Relaxed structures from a DFT study of W(NtBu)2(NMe2)2 adsorbed on Si(100)-(2×1), with one OH and one H on each dimer, and every OH on the same side of the row

They can include metastable forms and reference structures, such as a clean host or a free molecule. Learned potentials proposed many of the starting structures, and made any amorphous part.

A slab (C12H78N4O8Si112W), relaxed in r2SCAN+rVV10 with the first 64 atoms held:
215
Lattice="15.3747 0 0 0 15.3747 0 0 0 35" pbc="T T F"
H 1.139 0 5.006
H 2.704 0 5.006
H 4.983 0 5.006
H 6.548 0 5.006
H 8.827 0 5.006
H 10.392 0 5.006
H 12.671 0 5.006
H 14.235 0 5.006
H 1.137 3.844 5
H 2.707 3.844 5
H 4.98 3.844 5
H 6.551 3.844 5
H 8.824 3.844 5
H 10.395 3.844 5
H 12.668 3.844 5
H 14.238 3.844 5
H 1.139 7.687 5.006
H 2.704 7.687 5.006
H 4.983 7.687 5.006
H 6.548 7.687 5.006
H 8.827 7.687 5.006
H 10.392 7.687 5.006
H 12.671 7.687 5.006
H 14.235 7.687 5.006
H 1.137 11.531 5
H 2.707 11.531 5
H 4.98 11.531 5
H 6.551 11.531 5
H 8.824 11.531 5
H 10.395 11.531 5
H 12.668 11.531 5
H 14.238 11.531 5
Si 0 0 5.928
Si 3.844 0 5.928
Si 7.687 0 5.928
Si 11.531 0 5.928
Si 0 3.844 5.928
Si 3.844 3.844 5.928
Si 7.687 3.844 5.928
Si 11.531 3.844 5.928
Si 0 7.687 5.928
Si 3.844 7.687 5.928
Si 7.687 7.687 5.928
Si 11.531 7.687 5.928
Si 0 11.531 5.928
Si 3.844 11.531 5.928
Si 7.687 11.531 5.928
Si 11.531 11.531 5.928
Si 0 1.922 7.287
Si 3.844 1.922 7.287
Si 7.687 1.922 7.287
Si 11.531 1.922 7.287
Si 0 5.766 7.287
Si 3.844 5.766 7.287
Si 7.687 5.766 7.287
Si 11.531 5.766 7.287
Si 0 9.609 7.287
Si 3.844 9.609 7.287
Si 7.687 9.609 7.287
Si 11.531 9.609 7.287
Si 0 13.453 7.287
Si 3.844 13.453 7.287
Si 7.687 13.453 7.287
Si 11.531 13.453 7.287
Si 1.923 1.952 8.644
Si 5.764 1.955 8.646
Si 9.611 1.954 8.641
Si 13.452 1.953 8.643
Si 1.924 5.738 8.644
Si 9.608 5.737 8.641
Si 13.452 5.728 8.636
Si 1.924 9.642 8.646
Si 9.61 9.644 8.642
Si 13.452 9.641 8.641
Si 1.924 13.42 8.646
Si 5.765 13.418 8.65
Si 9.608 13.421 8.644
Si 13.453 13.423 8.641
Si 5.765 5.747 8.652
Si 5.764 9.643 8.65
Si 1.924 -0.001 9.925
Si 5.763 0.001 9.924
Si 9.611 0.002 9.919
Si 13.451 0.001 9.921
Si 1.926 7.69 9.926
Si 5.76 7.699 9.946
Si 9.603 7.691 9.918
Si 13.448 7.68 9.906
Si 1.92 3.845 10.075
Si 5.766 3.849 10.079
Si 9.616 3.844 10.072
Si 13.453 3.843 10.078
Si 1.932 11.531 10.088
Si 5.762 11.528 10.096
Si 9.603 11.531 10.083
Si 13.453 11.533 10.074
Si 11.53 7.661 11.225
Si 15.365 7.668 11.223
Si 7.69 15.366 11.235
Si 11.53 15.359 11.244
Si 15.373 15.361 11.239
Si 3.833 7.692 11.273
Si 7.694 7.698 11.255
Si 3.844 15.357 11.252
Si -0.001 3.84 11.473
Si 3.839 3.843 11.472
Si 7.697 3.844 11.464
Si 11.533 3.839 11.478
Si 0.001 11.526 11.469
Si 3.845 11.514 11.508
Si 7.686 11.518 11.495
Si 11.532 11.527 11.47
Si 3.836 1.823 12.718
Si 7.689 1.825 12.709
Si 11.526 1.816 12.721
Si 15.366 1.818 12.717
Si 3.836 5.851 12.738
Si 7.706 5.859 12.712
Si 11.532 5.857 12.731
Si 15.37 5.86 12.721
Si 11.527 9.493 12.686
Si 15.364 9.494 12.692
Si -0.001 13.542 12.725
Si 7.694 13.55 12.724
Si 11.532 13.54 12.733
Si 3.839 9.502 12.789
Si 7.691 9.507 12.773
Si 3.849 13.542 12.754
Si 1.909 1.218 13.941
Si 5.762 1.233 13.933
Si 9.598 1.212 13.944
Si 13.443 1.208 13.946
Si 5.78 6.444 13.916
Si 1.91 6.468 13.948
Si 9.613 6.478 13.946
Si 13.455 6.482 13.938
Si 13.437 8.905 13.923
Si 1.914 14.172 13.94
Si 5.785 14.192 13.935
Si 9.611 14.164 13.942
Si 13.456 14.159 13.941
Si 1.87 8.896 13.971
Si 5.777 8.862 13.999
Si 9.637 8.903 13.966
H 1.872 5.917 15.338
H 5.827 5.886 15.302
H 9.609 5.944 15.342
H 13.46 5.97 15.343
H 9.603 13.649 15.346
H 13.46 13.642 15.345
H 1.872 13.677 15.349
O 1.564 9.572 15.448
O 13.294 9.568 15.447
H 5.834 13.72 15.35
O 1.814 1.862 15.477
O 5.676 1.876 15.471
O 9.492 1.86 15.476
O 13.35 1.853 15.48
O 5.853 9.413 15.548
O 9.698 9.543 15.497
H 4.402 11.716 15.606
H 10.588 9.67 15.842
H 2.65 1.934 15.949
H 6.517 1.952 15.932
H 10.323 1.931 15.957
H 14.185 1.925 15.952
H 14.111 9.642 15.954
H 5.319 8.946 16.229
H 2.03 9.392 16.287
H 2.841 11.55 16.435
C 3.864 11.902 16.545
H 3.849 12.986 16.712
H 4.428 6.199 16.86
H 0.172 10.817 17.017
H 6.501 11.62 17.035
H 0.166 8.191 17.056
H 2.927 7.073 17.223
H 6.562 7.16 17.463
C 3.922 6.834 17.594
N 4.531 11.233 17.647
N 4.687 8.058 17.82
C 5.851 11.786 17.902
C 0.062 8.252 18.141
C 0.031 10.772 18.098
H 5.786 12.866 18.087
C 6.058 7.754 18.234
N 2.106 9.544 18.285
H 14.336 10.763 18.323
H 14.373 8.232 18.391
H 6.633 8.673 18.366
H 3.815 6.253 18.521
H 0.465 11.678 18.525
H 0.535 7.37 18.576
W 3.85 9.69 18.607
C 0.715 9.53 18.685
H 6.307 11.312 18.772
H 6.074 7.192 19.176
C 0.607 9.554 20.209
N 4.314 9.809 20.299
H 14.935 9.555 20.518
H 1.101 8.68 20.638
H 1.092 10.448 20.605
H 6.77 9.927 21.302
H 5.322 12.007 21.407
H 6.073 8.346 21.686
C 4.636 9.97 21.688
H 3.611 11.873 21.835
C 6.043 9.409 21.929
C 4.604 11.465 22.025
H 3.607 8.159 22.285
H 2.621 9.622 22.408
C 3.622 9.216 22.554
H 6.332 9.536 22.975
H 4.855 11.626 23.075
H 3.883 9.304 23.611

A slab (C12H78N4O8Si112W), relaxed in r2SCAN+rVV10 with the first 64 atoms held:
215
Lattice="15.3747 0 0 0 15.3747 0 0 0 35" pbc="T T F"
H 1.139 0 5.006
H 2.704 0 5.006
H 4.983 0 5.006
H 6.548 0 5.006
H 8.827 0 5.006
H 10.392 0 5.006
H 12.671 0 5.006
H 14.235 0 5.006
H 1.137 3.844 5
H 2.707 3.844 5
H 4.98 3.844 5
H 6.551 3.844 5
H 8.824 3.844 5
H 10.395 3.844 5
H 12.668 3.844 5
H 14.238 3.844 5
H 1.139 7.687 5.006
H 2.704 7.687 5.006
H 4.983 7.687 5.006
H 6.548 7.687 5.006
H 8.827 7.687 5.006
H 10.392 7.687 5.006
H 12.671 7.687 5.006
H 14.235 7.687 5.006
H 1.137 11.531 5
H 2.707 11.531 5
H 4.98 11.531 5
H 6.551 11.531 5
H 8.824 11.531 5
H 10.395 11.531 5
H 12.668 11.531 5
H 14.238 11.531 5
Si 0 0 5.928
Si 3.844 0 5.928
Si 7.687 0 5.928
Si 11.531 0 5.928
Si 0 3.844 5.928
Si 3.844 3.844 5.928
Si 7.687 3.844 5.928
Si 11.531 3.844 5.928
Si 0 7.687 5.928
Si 3.844 7.687 5.928
Si 7.687 7.687 5.928
Si 11.531 7.687 5.928
Si 0 11.531 5.928
Si 3.844 11.531 5.928
Si 7.687 11.531 5.928
Si 11.531 11.531 5.928
Si 0 1.922 7.287
Si 3.844 1.922 7.287
Si 7.687 1.922 7.287
Si 11.531 1.922 7.287
Si 0 5.766 7.287
Si 3.844 5.766 7.287
Si 7.687 5.766 7.287
Si 11.531 5.766 7.287
Si 0 9.609 7.287
Si 3.844 9.609 7.287
Si 7.687 9.609 7.287
Si 11.531 9.609 7.287
Si 0 13.453 7.287
Si 3.844 13.453 7.287
Si 7.687 13.453 7.287
Si 11.531 13.453 7.287
Si 1.92 1.955 8.643
Si 5.769 1.955 8.647
Si 9.606 1.955 8.648
Si 13.454 1.954 8.644
Si 1.919 5.734 8.643
Si 5.769 5.733 8.647
Si 9.605 5.732 8.648
Si 13.456 5.735 8.644
Si 1.92 9.641 8.641
Si 5.767 9.639 8.645
Si 9.608 9.64 8.645
Si 13.454 9.642 8.642
Si 1.916 13.422 8.641
Si 5.772 13.426 8.645
Si 9.603 13.427 8.646
Si 13.458 13.423 8.642
Si 1.908 0 9.918
Si 5.782 0.004 9.928
Si 9.589 0.005 9.931
Si 13.465 0 9.921
Si 1.917 7.689 9.919
Si 5.768 7.686 9.926
Si 9.604 7.687 9.926
Si 13.455 7.689 9.92
Si 1.917 3.844 10.08
Si 5.778 3.843 10.089
Si 9.596 3.842 10.09
Si 13.46 3.844 10.081
Si 1.918 11.531 10.074
Si 5.768 11.532 10.076
Si 9.608 11.533 10.077
Si 13.457 11.532 10.076
Si -0.001 7.677 11.245
Si 3.838 7.671 11.235
Si 11.532 7.673 11.235
Si 3.841 15.344 11.207
Si 11.531 15.34 11.211
Si 0 0.003 11.267
Si 7.684 0.02 11.293
Si 7.686 7.672 11.257
Si 0.002 3.833 11.493
Si 3.846 3.839 11.464
Si 7.687 3.825 11.521
Si 11.532 3.843 11.463
Si 0.001 11.529 11.479
Si 3.841 11.524 11.464
Si 7.688 11.533 11.476
Si 11.535 11.526 11.468
Si 3.843 1.796 12.659
Si 11.524 1.799 12.66
Si 0.002 5.858 12.734
Si 3.839 5.854 12.723
Si 11.537 5.857 12.724
Si 3.832 9.505 12.708
Si 7.681 9.513 12.725
Si 11.529 9.505 12.708
Si 15.37 9.506 12.727
Si 0.003 13.545 12.737
Si 3.838 13.539 12.71
Si 7.686 13.544 12.741
Si 11.531 13.539 12.721
Si 0.002 1.826 12.777
Si 7.669 1.826 12.837
Si 7.689 5.858 12.758
Si 1.962 1.208 13.947
Si 13.406 1.204 13.932
Si 1.925 6.475 13.944
Si 5.749 6.493 13.936
Si 9.628 6.496 13.94
Si 13.454 6.476 13.941
Si 1.916 8.898 13.947
Si 5.746 8.911 13.938
Si 9.607 8.914 13.94
Si 13.438 8.899 13.944
Si 5.751 14.144 13.933
Si 1.93 14.161 13.939
Si 9.616 14.151 13.944
Si 13.449 14.158 13.938
Si 5.681 1.192 13.999
Si 9.656 1.196 13.96
H 1.93 5.96 15.348
H 5.694 6.01 15.347
H 13.446 5.96 15.345
H 1.945 13.638 15.339
H 5.721 13.579 15.318
H 9.637 13.628 15.345
H 13.437 13.649 15.344
H 9.68 6.012 15.352
O 2.041 1.837 15.483
O 5.353 1.78 15.498
O 9.811 1.805 15.505
O 13.157 1.843 15.46
O 1.835 9.543 15.481
O 13.322 9.546 15.476
O 5.629 9.553 15.473
O 9.527 9.556 15.475
H 8.271 3.934 15.653
H 10.73 1.866 15.798
H 2.945 1.963 15.803
H 2.675 9.618 15.945
H 10.368 9.635 15.937
H 6.453 9.613 15.967
H 14.146 9.611 15.968
H 13.908 1.829 16.061
H 6.595 3.924 16.229
H 5.821 1.418 16.325
C 7.614 4.215 16.486
H 7.652 5.306 16.6
H 7.31 14.586 16.835
H 3.413 4.046 16.944
H 8.376 0.55 17.286
H 10.092 3.716 17.254
H 4.975 14.649 17.401
C 7.517 15.334 17.611
N 8.054 3.549 17.702
N 6.348 0.822 17.796
H 4.89 5.88 17.831
C 3.005 3.903 17.947
H 2.692 2.862 18.052
C 9.403 3.93 18.077
H 2.123 4.539 18.056
C 5.165 0.042 18.161
H 4.296 0.696 18.224
H 9.459 5.007 18.285
H 7.779 14.801 18.534
W 6.744 2.566 18.741
N 5.202 3.413 18.781
C 4.491 5.717 18.834
H 9.718 3.381 18.962
C 4.062 4.255 19.001
H 3.641 6.386 18.985
H 5.293 14.911 19.127
H 5.268 5.968 19.56
N 7.459 2.249 20.324
C 3.501 4.025 20.408
H 3.222 2.977 20.537
H 2.618 4.645 20.579
H 4.252 4.276 21.159
H 9.708 2.023 21.737
H 8.8 0.509 21.833
C 7.556 2.282 21.759
H 8.481 4.242 21.771
H 6.717 4.272 21.918
H 6.27 0.559 22.026
H 5.418 2.111 22.05
C 8.832 1.543 22.177
C 7.622 3.742 22.222
C 6.327 1.595 22.363
H 8.942 1.55 23.264
H 7.716 3.801 23.309
H 6.379 1.604 23.455

A slab (C12H78N4O8Si112W), relaxed in r2SCAN+rVV10 with the first 64 atoms held:
215
Lattice="15.3747 0 0 0 15.3747 0 0 0 35" pbc="T T F"
H 1.139 0 5.006
H 2.704 0 5.006
H 4.983 0 5.006
H 6.548 0 5.006
H 8.827 0 5.006
H 10.392 0 5.006
H 12.671 0 5.006
H 14.235 0 5.006
H 1.137 3.844 5
H 2.707 3.844 5
H 4.98 3.844 5
H 6.551 3.844 5
H 8.824 3.844 5
H 10.395 3.844 5
H 12.668 3.844 5
H 14.238 3.844 5
H 1.139 7.687 5.006
H 2.704 7.687 5.006
H 4.983 7.687 5.006
H 6.548 7.687 5.006
H 8.827 7.687 5.006
H 10.392 7.687 5.006
H 12.671 7.687 5.006
H 14.235 7.687 5.006
H 1.137 11.531 5
H 2.707 11.531 5
H 4.98 11.531 5
H 6.551 11.531 5
H 8.824 11.531 5
H 10.395 11.531 5
H 12.668 11.531 5
H 14.238 11.531 5
Si 0 0 5.928
Si 3.844 0 5.928
Si 7.687 0 5.928
Si 11.531 0 5.928
Si 0 3.844 5.928
Si 3.844 3.844 5.928
Si 7.687 3.844 5.928
Si 11.531 3.844 5.928
Si 0 7.687 5.928
Si 3.844 7.687 5.928
Si 7.687 7.687 5.928
Si 11.531 7.687 5.928
Si 0 11.531 5.928
Si 3.844 11.531 5.928
Si 7.687 11.531 5.928
Si 11.531 11.531 5.928
Si 0 1.922 7.287
Si 3.844 1.922 7.287
Si 7.687 1.922 7.287
Si 11.531 1.922 7.287
Si 0 5.766 7.287
Si 3.844 5.766 7.287
Si 7.687 5.766 7.287
Si 11.531 5.766 7.287
Si 0 9.609 7.287
Si 3.844 9.609 7.287
Si 7.687 9.609 7.287
Si 11.531 9.609 7.287
Si 0 13.453 7.287
Si 3.844 13.453 7.287
Si 7.687 13.453 7.287
Si 11.531 13.453 7.287
Si 1.922 1.954 8.643
Si 5.766 1.956 8.646
Si 9.608 1.954 8.649
Si 13.453 1.954 8.644
Si 1.922 5.734 8.643
Si 5.767 5.732 8.647
Si 9.608 5.73 8.649
Si 13.452 5.732 8.645
Si 1.921 9.641 8.642
Si 5.765 9.638 8.642
Si 9.609 9.639 8.644
Si 13.454 9.639 8.641
Si 1.922 13.421 8.64
Si 5.767 13.425 8.643
Si 9.609 13.431 8.649
Si 13.453 13.422 8.641
Si 5.77 0.004 9.924
Si 9.608 0.008 9.94
Si 13.453 0 9.919
Si 1.917 7.688 9.92
Si 5.765 7.686 9.924
Si 9.606 7.686 9.925
Si 13.453 7.687 9.92
Si 1.923 15.373 9.916
Si 1.925 3.844 10.081
Si 5.773 3.842 10.089
Si 9.606 3.84 10.095
Si 13.45 3.841 10.085
Si 1.919 11.531 10.075
Si 5.763 11.529 10.071
Si 9.613 11.533 10.074
Si 13.459 11.529 10.072
Si 3.839 7.676 11.237
Si 7.685 7.669 11.25
Si 11.531 7.672 11.238
Si 15.372 7.671 11.244
Si 0.002 15.353 11.233
Si 3.843 15.361 11.234
Si 7.68 0.002 11.262
Si 11.541 15.372 11.252
Si 0.002 3.837 11.476
Si 3.848 3.834 11.48
Si 7.687 3.827 11.507
Si 11.531 3.828 11.492
Si 0.001 11.526 11.477
Si 3.841 11.528 11.467
Si 7.685 11.525 11.461
Si 11.54 11.525 11.465
Si 0.001 1.807 12.705
Si 3.85 1.807 12.719
Si -0.001 5.853 12.734
Si 3.839 5.858 12.725
Si 11.535 5.856 12.728
Si 3.83 9.509 12.711
Si 7.681 9.511 12.714
Si 11.529 9.506 12.712
Si 15.367 9.503 12.721
Si -0.001 13.542 12.731
Si 3.842 13.542 12.72
Si 7.677 13.532 12.716
Si 11.548 13.537 12.717
Si 7.693 1.811 12.78
Si 11.538 1.811 12.757
Si 7.686 5.856 12.752
Si 1.917 1.208 13.933
Si 1.922 6.476 13.942
Si 5.751 6.503 13.936
Si 9.621 6.495 13.937
Si 13.452 6.474 13.945
Si 1.911 8.899 13.945
Si 5.75 8.919 13.933
Si 9.602 8.913 13.936
Si 13.44 8.897 13.945
Si 5.761 14.144 13.938
Si 9.611 14.117 13.908
Si 1.925 14.16 13.936
Si 13.456 14.161 13.949
Si 5.747 1.192 13.983
Si 9.632 1.154 13.984
Si 13.473 1.212 13.967
H 1.928 5.96 15.346
H 9.657 6.011 15.349
H 13.449 5.958 15.348
H 1.929 13.645 15.34
H 5.74 13.597 15.329
H 9.611 13.57 15.299
H 13.456 13.629 15.346
H 5.708 6.03 15.352
O 9.719 1.673 15.538
O 5.546 1.773 15.523
O 1.814 1.857 15.467
O 13.501 1.854 15.501
H 7.145 4.107 15.486
O 1.819 9.545 15.478
O 13.334 9.545 15.478
O 5.654 9.562 15.469
O 9.511 9.557 15.472
H 14.38 1.972 15.874
H 2.656 9.625 15.947
H 6.49 9.639 15.94
H 10.348 9.625 15.942
H 2.644 1.892 15.953
H 14.164 9.617 15.959
H 6.303 2.046 16.075
H 8.77 3.77 16.113
H 9.322 1.099 16.252
C 7.775 4.114 16.386
H 7.832 5.152 16.736
H 11.551 3.922 16.779
H 7.703 14.112 16.895
H 5.224 3.872 17.001
H 6.673 0.081 17.395
N 7.194 3.253 17.416
H 10.037 14.11 17.421
H 10.742 5.253 17.631
N 8.74 0.359 17.75
C 11.522 4.493 17.71
C 7.559 14.876 17.667
H 12.484 4.994 17.842
C 5.898 3.77 17.858
H 10.815 0.208 18.036
H 12.425 1.957 18.036
C 9.927 14.958 18.107
H 6.014 4.761 18.314
W 8.399 2.168 18.553
H 5.451 3.096 18.586
H 7.359 14.372 18.622
N 9.99 2.892 18.651
C 11.24 3.557 18.892
C 12.345 2.497 18.981
H 9.856 14.557 19.127
H 13.306 2.975 19.186
H 12.131 1.788 19.784
N 7.595 1.948 20.11
H 10.352 5.083 20.149
C 11.161 4.351 20.198
H 12.099 4.88 20.379
H 10.971 3.681 21.04
H 5.313 1.975 21.49
C 7.48 1.968 21.545
H 6.028 0.359 21.564
H 6.805 4.026 21.589
H 8.533 0.09 21.788
H 8.556 3.834 21.762
C 6.117 1.383 21.93
H 9.576 1.52 21.85
C 7.589 3.414 22.04
C 8.605 1.119 22.147
H 5.993 1.38 23.015
H 7.484 3.46 23.127
H 8.543 1.113 23.237

A slab (C12H78N4O8Si112W), relaxed in r2SCAN+rVV10 with the first 64 atoms held:
215
Lattice="15.3747 0 0 0 15.3747 0 0 0 35" pbc="T T F"
H 1.139 0 5.006
H 2.704 0 5.006
H 4.983 0 5.006
H 6.548 0 5.006
H 8.827 0 5.006
H 10.392 0 5.006
H 12.671 0 5.006
H 14.235 0 5.006
H 1.137 3.844 5
H 2.707 3.844 5
H 4.98 3.844 5
H 6.551 3.844 5
H 8.824 3.844 5
H 10.395 3.844 5
H 12.668 3.844 5
H 14.238 3.844 5
H 1.139 7.687 5.006
H 2.704 7.687 5.006
H 4.983 7.687 5.006
H 6.548 7.687 5.006
H 8.827 7.687 5.006
H 10.392 7.687 5.006
H 12.671 7.687 5.006
H 14.235 7.687 5.006
H 1.137 11.531 5
H 2.707 11.531 5
H 4.98 11.531 5
H 6.551 11.531 5
H 8.824 11.531 5
H 10.395 11.531 5
H 12.668 11.531 5
H 14.238 11.531 5
Si 0 0 5.928
Si 3.844 0 5.928
Si 7.687 0 5.928
Si 11.531 0 5.928
Si 0 3.844 5.928
Si 3.844 3.844 5.928
Si 7.687 3.844 5.928
Si 11.531 3.844 5.928
Si 0 7.687 5.928
Si 3.844 7.687 5.928
Si 7.687 7.687 5.928
Si 11.531 7.687 5.928
Si 0 11.531 5.928
Si 3.844 11.531 5.928
Si 7.687 11.531 5.928
Si 11.531 11.531 5.928
Si 0 1.922 7.287
Si 3.844 1.922 7.287
Si 7.687 1.922 7.287
Si 11.531 1.922 7.287
Si 0 5.766 7.287
Si 3.844 5.766 7.287
Si 7.687 5.766 7.287
Si 11.531 5.766 7.287
Si 0 9.609 7.287
Si 3.844 9.609 7.287
Si 7.687 9.609 7.287
Si 11.531 9.609 7.287
Si 0 13.453 7.287
Si 3.844 13.453 7.287
Si 7.687 13.453 7.287
Si 11.531 13.453 7.287
Si 1.92 1.956 8.643
Si 5.769 1.953 8.647
Si 9.606 1.955 8.649
Si 13.455 1.957 8.644
Si 1.919 5.734 8.643
Si 5.77 5.732 8.646
Si 9.605 5.731 8.649
Si 13.455 5.735 8.645
Si 1.92 9.638 8.642
Si 5.767 9.64 8.644
Si 9.609 9.643 8.642
Si 13.454 9.64 8.644
Si 1.914 13.42 8.637
Si 5.774 13.424 8.643
Si 9.602 13.432 8.648
Si 13.458 13.424 8.644
Si 5.786 0 9.926
Si 9.582 0.01 9.94
Si 13.467 0.004 9.92
Si 1.92 7.686 9.922
Si 5.766 7.686 9.924
Si 9.61 7.689 9.92
Si 13.453 7.688 9.925
Si 1.901 15.372 9.91
Si 1.918 3.845 10.082
Si 5.778 3.842 10.087
Si 9.595 3.84 10.094
Si 13.46 3.845 10.083
Si 1.915 11.529 10.07
Si 5.77 11.532 10.076
Si 9.611 11.535 10.073
Si 13.457 11.531 10.077
Si 0 7.676 11.246
Si 3.842 7.665 11.242
Si 7.69 7.68 11.241
Si 11.529 7.67 11.243
Si 3.837 15.329 11.184
Si 11.532 15.345 11.206
Si 0.001 0.008 11.272
Si 7.675 0.022 11.311
Si 0.003 3.833 11.496
Si 3.848 3.84 11.464
Si 7.681 3.819 11.524
Si 11.531 3.845 11.467
Si 0.001 11.53 11.479
Si 3.837 11.521 11.456
Si 7.695 11.539 11.474
Si 11.534 11.523 11.469
Si 3.844 1.78 12.624
Si 11.523 1.8 12.659
Si 3.847 5.85 12.741
Si 0.004 5.859 12.736
Si 7.692 5.865 12.732
Si 11.532 5.854 12.737
Si 3.831 9.508 12.704
Si 7.689 9.517 12.713
Si 11.525 9.503 12.717
Si 15.37 9.507 12.726
Si 0.005 13.546 12.738
Si 3.836 13.534 12.696
Si 11.535 13.543 12.709
Si 0.005 1.83 12.789
Si 7.691 13.54 12.754
Si 7.656 1.83 12.866
Si 1.979 1.209 13.939
Si 13.403 1.204 13.935
Si 1.926 6.477 13.949
Si 5.773 6.518 13.924
Si 9.611 6.48 13.948
Si 13.456 6.476 13.945
Si 1.917 8.901 13.947
Si 5.754 8.93 13.922
Si 9.601 8.904 13.947
Si 13.441 8.899 13.946
Si 5.742 14.122 13.934
Si 1.935 14.16 13.935
Si 9.631 14.155 13.944
Si 13.449 14.158 13.935
Si 5.652 1.164 14.002
Si 9.658 1.207 13.971
H 13.454 5.964 15.349
H 5.794 6.077 15.347
H 1.953 13.632 15.333
H 5.676 13.553 15.311
H 9.696 13.607 15.331
H 13.43 13.646 15.341
H 1.925 5.964 15.354
H 9.608 5.964 15.352
O 5.176 1.656 15.498
O 2.139 1.849 15.466
O 9.814 1.841 15.504
O 13.146 1.843 15.461
O 13.333 9.547 15.479
O 1.837 9.55 15.479
O 5.649 9.568 15.46
O 9.509 9.555 15.479
H 3.073 1.891 15.73
H 7.108 3.939 15.724
H 10.732 1.955 15.781
H 2.679 9.647 15.934
H 10.346 9.63 15.948
H 6.482 9.654 15.933
H 14.162 9.613 15.963
H 13.886 1.814 16.075
H 5.673 2.114 16.238
H 4.708 4.245 16.153
H 7.857 15.248 16.486
C 7.277 3.797 16.802
H 8.107 3.104 16.927
H 8.004 13.583 17.08
C 4.912 4.135 17.225
H 7.554 4.775 17.216
H 3.654 15.273 17.214
H 6.491 14.486 17.313
C 7.578 14.566 17.294
N 6.07 3.266 17.433
H 5.082 5.138 17.636
H 4.03 3.705 17.701
H 9.867 0.617 17.79
H 2.109 1.751 18.069
H 2.694 14.149 18.194
C 3.563 14.811 18.199
H 4.456 14.209 18.379
H 10.1 14.342 18.396
C 8.084 15.108 18.633
C 9.604 15.296 18.588
N 7.463 1.012 18.862
H 1.256 0.638 19.147
C 2.122 1.3 19.062
W 6.129 2.142 19.089
N 4.525 1.424 19.216
C 3.417 0.509 19.283
H 9.967 0.319 19.538
H 8.173 13.176 19.619
H 2.029 2.09 19.81
H 6.618 14.015 19.79
C 7.701 14.15 19.765
H 8.558 2.892 20.693
N 6.48 3.186 20.703
H 8.02 14.553 20.728
C 3.401 15.233 20.67
H 2.566 14.533 20.754
H 4.332 14.69 20.843
H 4.455 3.614 21.068
C 7.789 3.344 21.315
H 3.298 0.619 21.445
H 8.026 4.407 21.449
C 5.43 3.761 21.529
H 5.591 4.837 21.666
H 7.814 2.871 22.306
H 5.419 3.296 22.524

The free adsorbate (C12H30N4W), relaxed in r2SCAN+rVV10:
47
C12H30N4W
W 0.443 -0.119 -0.595
C 0.376 -0.615 3.215
C 1.257 0.363 2.432
C 2.73 0.142 2.8
C 0.851 1.806 2.75
N 1.102 0.133 1.023
H 0.64 -1.644 2.964
H -0.673 -0.458 2.964
H 0.505 -0.472 4.29
H 3.368 0.822 2.232
H 2.892 0.321 3.865
H 3.027 -0.882 2.57
H -0.194 1.969 2.481
H 1.464 2.506 2.18
H 0.977 2.017 3.814
C -3.264 1.215 -1.07
C -2.721 -0.088 -0.472
C -2.959 -0.106 1.04
C -3.415 -1.29 -1.123
N -1.316 -0.168 -0.754
H -2.755 2.073 -0.627
H -3.097 1.236 -2.148
H -4.337 1.308 -0.883
H -2.568 -1.03 1.47
H -2.447 0.735 1.51
H -4.025 -0.038 1.267
H -3.247 -1.286 -2.201
H -4.491 -1.259 -0.939
H -3.018 -2.221 -0.715
C 0.399 1.835 -2.891
N 1.073 1.388 -1.686
C 2.244 2.192 -1.398
H 1.057 1.748 -3.767
H -0.495 1.243 -3.073
H 0.104 2.891 -2.803
H 2.984 2.119 -2.207
H 2.713 1.867 -0.472
H 1.972 3.253 -1.299
C 2.405 -2.392 -0.864
N 1.118 -1.844 -1.25
C 0.408 -2.727 -2.155
H 2.909 -1.73 -0.162
H 3.055 -2.528 -1.739
H 2.283 -3.375 -0.387
H -0.57 -2.318 -2.398
H 0.269 -3.719 -1.701
H 0.969 -2.87 -3.089
